Relaxed structures: amorphous Hf45Nb31Zr24 oxide

A learned potential made each cell by melting and quenching, and DFT then relaxed it at 0 K.

A cell of the glass, with its volume free (Hf14Nb10O69Zr8), relaxed in r2SCAN+rVV10:
101
Lattice="10.7211 0 0 0 10.7211 0 0 0 10.7211" pbc="T T T"
Hf 5.008 2.245 0.179
Hf 6.995 6.687 0.313
O 0.94 7.591 0.341
Hf 8.038 3.279 0.497
O 2.821 1.723 0.566
O 6.027 8.437 0.592
O 4.393 4.085 0.848
Nb 6.616 10.373 0.802
Hf 2.333 4.167 0.915
O 6.831 1.624 1.116
O 6.715 4.721 1.067
O 8.83 7.45 1.072
O 2.668 9.414 1.126
Hf 10.606 1.438 1.455
O 3.924 6.647 1.844
O 9.482 10.656 1.894
Nb 3.183 0.437 2.035
O 1.299 5.621 2.021
Hf 1.978 7.503 2.042
O 9.053 2.775 2.205
O 4.508 1.891 2.266
O 0.976 3.158 2.261
O 4.914 10.186 2.266
Nb 5.131 5.055 2.409
O 6.364 6.607 2.365
O 1.332 0.419 2.574
Hf 5.119 8.22 2.58
Hf 9.229 8.747 2.666
O 7.173 9.335 2.674
O 3.267 4.333 2.967
O 0.574 8.598 3.027
O 5.975 3.629 3.56
O 3.15 8.323 3.583
Nb 1.465 4.441 3.762
O 6.89 1.052 3.863
Zr 8.014 2.697 3.936
O 3.275 0.534 4.005
Zr 4.958 1.739 4.286
O 8.934 7.632 4.264
O 4.962 5.802 4.362
Hf 1.721 9.766 4.439
O 7.882 4.716 4.549
O 5.509 8.339 4.578
O 8.983 10.044 4.589
O 10.647 5.203 4.72
Hf 6.897 9.815 4.731
O 1.68 3.026 4.896
O 2.332 5.994 4.949
O 9.472 2.759 5.288
O 0.652 0.319 5.42
O 4.302 3.315 5.514
Hf 3.777 7.419 5.475
O 5.401 0.169 5.624
Nb 5.974 4.735 5.576
O 0.712 8.221 5.657
O 6.792 2.824 5.832
Nb 9.562 8.683 5.848
O 3.139 9.391 5.938
Nb 9.105 4.895 6.051
Zr 0.469 2.068 6.184
O 7.572 8.668 6.391
O 7.344 5.786 6.554
Zr 1.063 6.179 6.619
O 9.693 6.643 6.695
O 5.001 6.426 6.783
O 0.18 4.219 6.978
O 2.448 1.929 7.217
O 2.629 7.262 7.288
O 9.721 9.932 7.273
Zr 4.237 10.383 7.322
Nb 3.798 3.319 7.406
O 5.561 4.15 7.54
O 2.773 4.837 7.597
O 5.192 1.555 7.716
O 8.539 3.825 7.693
Zr 6.672 7.403 7.721
Nb 6.89 2.455 7.794
O 5.3 8.894 7.854
O 8.005 1.051 7.979
O 0.096 1.799 8.231
O 0.289 5.891 8.838
O 2.697 10.54 8.798
Nb 3.692 6.449 8.862
Zr 10.269 3.946 8.991
Zr 9.541 0.124 9.062
Hf 1.946 1.653 9.287
O 3.713 2.816 9.311
O 8.028 7.273 9.263
O 5.565 6.426 9.443
O 10.48 8.936 9.389
O 3.245 8.033 9.607
O 6.622 2.933 9.684
Hf 9.951 7.09 10.041
Hf 1.699 9.245 10.075
O 1.109 3.358 10.184
O 2.814 5.506 10.16
O 7.96 10.213 10.273
O 0.665 0.402 10.432
O 9.427 2.102 10.358
O 9.063 4.915 10.391
O 5.141 0.25 10.498

A cell of the glass, with its volume free (Hf15Nb10O69Zr7), relaxed in r2SCAN+rVV10:
101
Lattice="10.7079 0 0 0 10.7079 0 0 0 10.7079" pbc="T T T"
O 5.704 7.861 0.072
O 2.949 7.973 0.1
Zr 4.761 5.967 0.191
O 2.589 5.33 0.281
O 8.525 9.264 0.653
O 4.338 10.292 0.708
O 1.49 0.102 0.906
O 6.739 5.654 0.863
O 4.106 2.342 1.094
O 8.645 3.887 1.056
Hf 7.392 7.752 1.164
O 6.405 0.796 1.449
Hf 1.564 8.806 1.389
O 1.738 3.311 1.546
O 6.413 3.122 1.669
Nb 8.16 1.776 1.816
O 1.11 6.848 1.923
O 9.986 1.112 2.199
O 4.234 5.731 2.178
O 8.696 6.504 2.162
Hf 2.182 5.16 2.391
Hf 5.028 10.434 2.534
Zr 1.476 1.561 2.637
Hf 7.54 4.781 2.611
O 6.415 8.893 2.56
O 10.574 8.88 2.636
O 3.082 9.022 2.746
Nb 4.772 2.736 2.907
O 3.432 1.134 3.104
O 7.97 0.381 3.381
O 8.408 3.023 3.404
Zr 10.232 6.81 3.363
O 0.383 4.913 3.47
O 3.45 3.9 3.722
O 6.385 6.574 3.698
Nb 9.702 10.246 3.722
O 5.97 4.075 3.83
O 0.901 0.104 3.942
O 5.741 1.443 3.924
O 2.797 6.553 4.132
O 8.511 8.49 4.063
Hf 4.703 5.541 4.371
O 4.98 9.417 4.383
O 0.94 2.529 4.454
O 8.847 5.462 4.524
Nb 6.69 8.311 4.531
Nb 3.329 8.361 4.515
Hf 9.956 3.613 4.742
O 9.492 1.438 5.075
Hf 7.412 1.484 5.189
O 10.678 7.243 5.352
O 4.714 7.354 5.555
O 2.115 9.189 5.56
O 10.129 9.827 5.567
O 7.074 10.14 5.69
Hf 0.613 0.884 5.916
O 7.912 3.327 5.914
O 7.219 7.299 6.245
O 5.218 4.988 6.337
Zr 9.001 6.318 6.446
O 10.668 4.558 6.493
O 2.437 1.552 6.635
O 5.533 2.2 6.741
Nb 0.594 8.485 6.739
O 4.694 10.394 6.747
Hf 6.609 3.864 7.317
O 7.849 1.108 7.384
Nb 4.011 1.184 7.505
O 10.426 2.081 7.484
Zr 5.286 6.711 7.551
O 1.846 7.421 7.62
Nb 6.573 10.138 7.588
O 0.777 10.208 7.597
O 8.402 5.027 7.793
O 9.861 7.73 7.754
Nb 0.441 3.915 8.24
O 5.523 8.596 8.202
O 7.982 9.323 8.378
O 2.216 4.432 8.578
Nb 8.906 1.688 8.848
O 6.325 5.57 8.78
O 3.069 10.414 8.885
O 3.889 6.634 8.996
O 5.827 0.362 9.124
O 7.087 3.044 9.146
O 4.071 2.135 9.195
O 0.05 5.519 9.269
O 9.619 3.37 9.424
O 9.899 0.175 9.451
O 1.359 2.215 9.545
Zr 1.829 6.636 9.477
Hf 1.258 0.234 9.572
Hf 9.352 8.729 9.674
Hf 4.372 9.151 9.876
Zr 8.195 4.972 9.974
O 0.657 8.599 10.134
O 8.517 6.962 10.153
O 4.841 4.085 10.309
Hf 2.87 3.352 10.409
Hf 5.756 2.061 10.492
O 8.126 1.477 10.644

A cell of the glass, with its volume free (Hf14Nb10O69Zr8), relaxed in r2SCAN+rVV10:
101
Lattice="10.8508 0 0 0 10.8508 0 0 0 10.8508" pbc="T T T"
O 10.379 9.228 0.145
Hf 1.79 8.509 0.414
O 1.709 10.579 0.486
O 2.848 6.654 0.591
Hf 3.976 2.957 0.718
O 8.668 6.682 0.694
Nb 8.971 10.405 0.65
O 7.406 4.123 1.04
O 2.128 3.642 1.14
O 5.941 7.748 1.109
Hf 9.34 4.831 1.384
O 7.83 1.17 1.461
O 4.736 4.874 1.461
O 10.317 0.653 1.566
O 0.452 5.29 1.626
O 3.262 1.262 1.899
Nb 4.386 6.739 1.851
O 3.562 8.552 2.028
O 8.322 9.399 2.101
O 5.334 2.529 2.282
Hf 1.423 0.32 2.371
Hf 7.74 7.46 2.439
O 1.177 8.977 2.409
O 9.911 3.391 2.754
Zr 6.385 4.22 2.834
Nb 1.113 3.922 3.02
Zr 9.05 1.414 3.134
O 6.065 6.385 3.129
O 9.712 7.382 3.086
O 5.869 10.295 3.073
O 8.272 5.349 3.163
O 1.175 2.113 3.258
Zr 4.612 0.968 3.358
O 3.666 6.565 3.6
O 7.619 2.848 3.676
O 10.727 10.637 3.843
O 2.746 4.213 3.923
Nb 10.722 8.618 3.885
O 2.867 10.538 3.938
Hf 3.025 8.44 4.006
O 7.405 8.05 4.453
O 8.118 0.126 4.578
O 5.311 4.573 4.64
O 0.268 4.616 4.694
O 1.28 7.678 4.669
Hf 9.073 4.043 4.762
Nb 6.618 9.871 4.816
O 4.916 8.329 4.936
O 9.776 2.101 4.973
O 3.658 2.055 5.059
Nb 5.63 6.586 5.136
O 5.159 0.102 5.403
Nb 3.696 3.921 5.585
O 9.872 9.034 5.598
Zr 10.114 0.363 5.899
Hf 3.064 0.27 5.998
O 7.452 3.971 6.023
O 9.278 5.853 5.967
O 2.819 9.048 6.255
O 1.172 0.545 6.364
O 4.303 5.889 6.402
O 2.185 4.425 6.531
O 6.883 6.584 6.508
Hf 8.673 7.737 6.683
O 7.244 9.397 6.709
Hf 0.342 5.15 6.81
O 9.859 3.697 7.043
O 0.252 7.179 7.176
O 4.447 3.208 7.423
O 9.308 0.904 7.596
Nb 7.883 4.744 7.62
Nb 1.808 8.108 7.59
O 6.608 1.337 7.657
O 3.667 0.489 7.882
O 9.224 8.915 8.254
Zr 7.767 10.53 8.413
Nb 5.086 1.772 8.528
O 6.29 4.897 8.524
Zr 4.455 5.603 8.505
O 8.781 6.374 8.453
O 2.635 6.744 8.458
Zr 10.201 2.677 8.855
O 8.159 3.283 8.863
O 0.59 4.489 8.874
O 1.332 9.325 8.861
O 5.281 7.331 9.095
O 0.839 1.476 9.201
O 5.876 10.614 9.389
Hf 2.308 0.264 9.513
O 3.479 4.487 9.918
Hf 9.449 7.689 9.914
O 8.687 0.834 9.978
O 3.6 1.636 10.087
O 5.763 2.627 10.18
O 3.49 9.217 10.237
O 0.527 7.02 10.331
Hf 5.451 8.853 10.255
O 7.787 9.163 10.281
Zr 1.625 5.154 10.571
Hf 7.68 2.526 10.75
O 9.686 3.393 10.814

A cell of the glass, with its volume free (Hf14Nb10O69Zr8), relaxed in r2SCAN+rVV10:
101
Lattice="10.8115 0 0 0 10.8115 0 0 0 10.8115" pbc="T T T"
Nb 8.382 1.997 0.135
O 4.844 10.662 0.616
O 1.431 4.874 0.736
Hf 1.939 6.958 0.665
Nb 6.667 9.559 0.688
O 1.292 1.117 0.934
O 2.216 9.052 0.881
O 3.763 2.204 0.997
Nb 1.94 3.026 1.202
Zr 9.365 7.931 1.223
O 10.408 9.569 1.223
Hf 10.203 4.938 1.436
O 6.194 2.11 1.463
O 8.735 1.04 1.637
O 8.301 3.695 1.676
O 5.575 8.335 1.653
O 0.26 6.956 1.774
O 0.252 3.044 2.122
O 3.238 6.713 2.054
Hf 1.107 10.317 2.21
O 8.701 6.217 2.331
O 7.949 9.164 2.252
Nb 4.631 0.964 2.421
O 5.485 4.611 2.428
Nb 6.793 3.356 2.742
O 3.045 0.241 2.808
O 6.163 10.64 2.788
O 2.736 3.704 2.942
Hf 3.874 5.459 3.318
O 10.544 0.704 3.379
Zr 8.391 0.185 3.459
O 10.521 4.949 3.49
Zr 6.068 8.503 3.598
O 4.907 2.206 3.83
O 1.212 9.293 3.996
O 7.678 2.093 4.065
O 4.042 8.857 4.121
Nb 8.897 5.833 4.216
O 5.351 6.657 4.183
Hf 0.071 2.847 4.278
O 7.813 7.461 4.328
O 7.44 4.586 4.428
O 2.099 6.56 4.637
O 9.429 9.705 4.593
O 1.618 1.521 4.733
Hf 3.23 2.778 4.919
Nb 2.602 8.356 5.1
O 6.991 9.799 5.144
O 4.057 4.621 5.208
Hf 0.264 10.75 5.342
O 1.464 3.834 5.455
O 9.932 6.853 5.535
O 9.819 1.702 5.607
O 9.705 4.295 5.569
Hf 8.063 3.16 5.99
Zr 8.538 8.475 6.039
Hf 0.763 5.615 6.074
Hf 5.396 5.98 6.089
O 4.637 10.638 6.075
O 2.03 9.965 6.219
O 3.954 7.421 6.395
O 7.256 1.477 6.748
O 6.227 4.124 6.656
O 3.609 2.223 6.795
O 7.032 7.051 6.772
O 10.271 9.471 6.843
O 1.371 7.507 6.93
Nb 6.302 10.76 6.872
Zr 3.21 0.179 7.531
O 2.423 5.157 7.563
O 7.399 9.405 7.698
O 1.442 1.457 7.855
O 10.719 5.184 7.925
O 8.302 3.891 7.975
Zr 2.575 3.285 8.207
O 5.101 6.061 8.255
Hf 3.121 6.983 8.259
O 9.188 7.49 8.276
Nb 0.119 8.283 8.277
O 3.293 9.047 8.376
O 5.261 0.489 8.458
Hf 6.232 4.305 8.626
Hf 7.018 7.66 8.804
O 4.419 3.304 9.135
Nb 9.339 5.093 9.131
O 0.495 9.782 9.272
O 1.227 7.189 9.428
O 7.414 5.763 9.453
O 3.029 0.426 9.654
Zr 0.841 0.908 9.74
O 9.645 1.281 9.827
O 6.832 2.861 9.94
O 5.7 8.804 9.864
O 1.716 2.905 10.018
Zr 5.175 1.6 10.217
O 3.589 7.232 10.221
Hf 3.705 9.312 10.338
O 9.655 3.752 10.436
O 7.079 0.45 10.549
O 8.002 8.45 10.545
O 9.694 6.268 10.657

A cell of the glass, with its volume free (Hf15Nb10O69Zr7), relaxed in r2SCAN+rVV10:
101
Lattice="10.948 0 0 0 10.948 0 0 0 10.948" pbc="T T T"
O 4.055 8.992 0.109
O 6.526 10.697 0.243
Zr 8.324 5.378 0.29
O 0.267 10.451 0.39
Hf 4.9 7.041 0.663
O 4.682 1.345 0.85
O 9.963 6.534 0.882
Hf 6.713 1.83 0.997
O 8.371 8.814 1.021
O 0.744 4.331 1.073
Hf 1.07 6.567 1.052
O 7.568 3.703 1.282
Nb 5.078 10.075 1.313
O 3.096 6.569 1.469
O 5.704 8.428 1.897
O 8.137 0.863 2.002
O 1.743 1.692 1.955
O 7.883 6.087 2.189
O 3.18 10.538 2.183
Hf 0.816 10.712 2.236
O 5.232 5.705 2.254
Nb 3.626 1.854 2.352
O 3.109 3.657 2.5
Zr 9.295 7.801 2.481
O 0.604 7.947 2.484
O 5.786 2.572 2.84
O 10.635 1.434 2.933
Nb 0.814 3.364 2.946
Zr 6.671 4.574 2.978
O 9.886 9.864 3.082
O 5.474 10.829 3.102
O 1.424 5.396 3.228
Hf 3.501 5.563 3.297
O 10.06 3.964 3.396
Nb 9.057 0.66 3.612
O 10.01 6.524 3.991
O 1.611 10.24 4.067
O 3.737 1.408 4.162
O 7.886 7.985 4.201
Hf 3.74 10.24 4.289
O 8.012 1.985 4.431
Hf 0.996 7.059 4.471
O 3.04 7.196 4.534
O 1.286 2.89 4.63
O 4.71 4.654 4.607
Hf 6.083 1.351 4.65
O 7.578 4.826 4.732
O 7.422 10.573 4.896
Nb 9.373 5.023 4.969
O 5.15 8.729 4.979
O 10.124 0.411 5.536
Nb 7.04 8.813 5.508
O 0.116 8.351 5.755
O 4.874 0.169 5.86
O 0.859 5.682 5.908
Hf 0.845 10.221 5.932
O 5.906 2.715 6.073
O 9.974 3.648 6.127
O 2.844 9.565 6.062
Hf 4.436 4.039 6.505
Hf 4.008 7.861 6.532
Hf 0.786 2.603 6.622
O 9.09 6.168 6.571
O 1.893 0.895 6.714
O 2.535 3.631 6.942
O 3.762 5.9 6.918
O 8.367 9.123 6.948
O 6.085 7.377 7.047
Hf 9.016 0.187 7.337
Zr 3.689 0.183 7.532
O 7.109 0.727 7.604
Zr 10.047 7.855 7.59
Zr 1.797 5.58 7.722
O 2.219 7.639 7.745
O 8.008 3.329 7.795
O 10.82 9.86 7.791
O 10.49 1.471 7.943
O 4.516 1.945 8.103
O 5.686 4.574 8.107
Zr 9.429 4.676 8.053
O 4.365 9.27 8.052
Nb 6.461 2.379 8.199
O 0.423 3.873 8.194
O 10.875 6.295 8.456
Nb 6.13 6.372 8.751
O 8.001 5.875 9.063
O 2.22 10.452 9.073
O 9.356 8.282 9.448
Hf 2.874 8.561 9.445
O 9.036 10.878 9.423
Hf 0.316 0.18 9.491
O 4.384 6.887 9.537
O 6.668 8.253 9.659
O 2.048 4.965 9.79
O 6.723 2.343 10.026
O 1.115 1.955 10.134
Nb 0.715 3.737 10.208
O 9.735 4.171 10.151
Nb 8.057 9.324 10.242
O 1.443 7.771 10.532
O 6.322 5.861 10.787

A cell of the glass, with its volume free (Hf14Nb10O69Zr8), relaxed in r2SCAN+rVV10:
101
Lattice="10.7178 0 0 0 10.7178 0 0 0 10.7178" pbc="T T T"
Hf 6.773 1.844 0.25
O 8.028 8.037 0.309
O 5.034 10.685 0.301
Hf 1.987 5.148 0.36
Zr 0.618 1.038 0.487
Nb 9.873 6.696 0.526
O 2.719 1.132 0.611
O 10.673 4.809 0.59
O 1.086 7.006 0.988
O 3.624 6.223 1.062
O 5.249 8.248 1.087
O 3.199 3.717 1.239
Zr 9.103 9.657 1.215
O 7.253 10.664 1.26
O 8.426 5.628 1.454
Zr 6.767 6.785 1.616
O 8.066 2.403 1.765
O 0.52 10.059 1.784
Nb 5.719 9.859 2.028
O 5.627 2.08 2.094
O 10.687 2.178 2.106
Hf 9.382 3.887 2.07
O 9.715 7.818 2.132
Hf 3.609 1.971 2.228
O 5.796 5.131 2.298
Nb 3.997 5.09 2.681
O 1.873 5.303 2.685
Hf 1.016 8.196 2.657
O 4.225 0.005 2.814
O 2.871 8.629 2.944
O 6.872 8.423 2.978
O 9.134 10.341 3.219
O 10.099 5.346 3.438
O 2.12 1.247 3.533
Hf 7.136 2.108 3.645
O 8.125 3.998 3.698
Hf 0.004 0.885 3.818
O 3.556 3.476 3.805
O 6.523 0.1 3.967
O 3.991 6.385 3.996
Zr 2.856 10.1 4.269
Nb 1.1 5.272 4.388
O 0.81 9.666 4.371
O 0.735 3.275 4.539
O 0.943 7.215 4.541
Hf 7.903 9.388 4.619
O 9.12 1.814 4.678
O 5.95 2.914 4.934
Hf 8.608 5.554 4.941
O 6.624 5.973 5.002
O 8.986 7.595 5.012
O 3.784 0.918 5.532
Hf 2.559 2.604 5.487
Hf 5.072 7.257 5.46
O 3.866 8.998 5.668
O 0.943 1.137 5.829
O 6.39 8.816 5.88
O 2.185 5.018 5.972
O 10.379 5.128 5.959
Zr 10.669 8.488 5.968
O 9.219 9.921 6.058
Zr 10.026 2.956 6.175
Zr 5.895 4.346 6.309
O 8.129 4.042 6.437
Hf 5.208 10.491 6.353
O 7.022 0.634 6.625
O 4.678 5.986 6.773
O 4.028 3.327 6.914
O 1.228 3.024 7.136
O 0.534 7.2 7.482
O 0.85 9.752 7.453
O 9.693 1.401 7.584
O 7.389 6.156 7.736
Zr 1.111 5.125 7.764
Nb 8.274 0.16 7.885
Nb 1.057 1.064 8.032
O 6.274 3.745 8.172
O 9.982 4.146 8.217
O 4.725 10.531 8.233
O 8.3 9.022 8.387
O 2.897 1.502 8.459
Nb 8.155 4.478 8.626
O 5.639 8.062 8.742
Nb 4.081 3.478 8.842
Nb 7.36 7.505 9.078
Hf 1.246 8.428 9.057
O 7.341 0.825 9.302
O 2.192 4.009 9.301
O 4.381 5.193 9.373
O 2.064 6.489 9.362
O 0.462 2.045 9.481
O 8.911 6.082 9.604
O 1.528 10.484 9.622
Nb 3.636 0.064 9.764
O 3.234 8.831 9.778
O 4.952 2.331 10.042
O 7.872 3.443 10.146
Hf 4.385 7.105 10.073
O 10.367 8.315 10.181
O 6.302 6.337 10.434
O 9.597 0.258 10.599
